Relaxed point defects in InLi3Cs2O4 (Ibam)

Each is one defect in a periodic cell, named by the atoms that it adds and removes. Nearby atoms may have rearranged, and its site needn't be the most stable one. Unless it was free, the lattice is the bulk crystal's, which may come from another functional.

One In vacancy (Cs12In5Li18O24, net moment 1 μB), relaxed in r2SCAN:
59
Lattice="0 -10.3089 0 7.7992 5.1545 5.995 -15.5985 0 0" pbc="T T T"
Cs -9.047 -1.337 0.04
Cs -6.686 -8.959 0.131
Cs -4.007 -6.489 0.094
Cs -3.879 -1.467 0.065
Cs -1.563 -9.086 0.172
Cs -14.398 -1.286 0.175
O -1.412 -1.484 1.915
O -4.104 1.468 1.912
O -6.55 -6.442 2.039
O -1.312 -6.414 2.03
O -11.729 -6.481 2.123
O -9.161 -3.864 2.063
O -3.987 -3.879 2.08
O -11.767 -1.255 2.104
O -6.475 -1.258 2.081
O -9.08 1.314 2.104
O 1.257 -3.747 2.206
O 0.935 0.594 2.59
Li -0.262 -2.692 2.828
Li -10.347 -7.587 2.948
Li 2.718 -2.549 2.852
Li -5.293 -7.593 2.987
Li -10.443 -5.156 2.998
In -7.851 -5.156 2.998
Li -5.255 -5.156 2.998
In -2.641 -5.156 2.998
Li -0.043 -5.156 2.998
In 2.548 -5.156 2.998
Li -10.347 -2.725 3.049
Li -5.293 -2.718 3.009
Li -7.795 -2.445 2.969
Li -2.767 -2.351 2.958
In -10.377 -0.001 2.998
Li -7.712 -0.001 2.998
In -5.035 -0.001 2.998
Li -0.914 -0.001 2.998
Li 2.653 -0.001 2.998
Li -2.767 2.348 3.039
Li -7.795 2.443 3.028
Li 2.718 2.547 3.145
Li -0.262 2.689 3.169
O 0.935 -0.597 3.407
O 1.257 -6.564 3.791
O -9.161 -6.447 3.934
O -3.987 -6.432 3.917
O 3.87 -3.83 3.874
O -9.08 -1.316 3.893
O -6.475 1.256 3.916
O 3.832 1.252 3.893
O -6.55 -3.87 3.958
O -1.312 -3.897 3.967
O -4.104 -1.47 4.085
O -1.412 1.482 4.081
Cs -1.563 -1.226 5.825
Cs 1.201 1.283 5.822
Cs -4.007 -3.822 5.903
Cs -6.686 -1.352 5.866
Cs -3.879 1.464 5.932
Cs 6.552 1.334 5.957
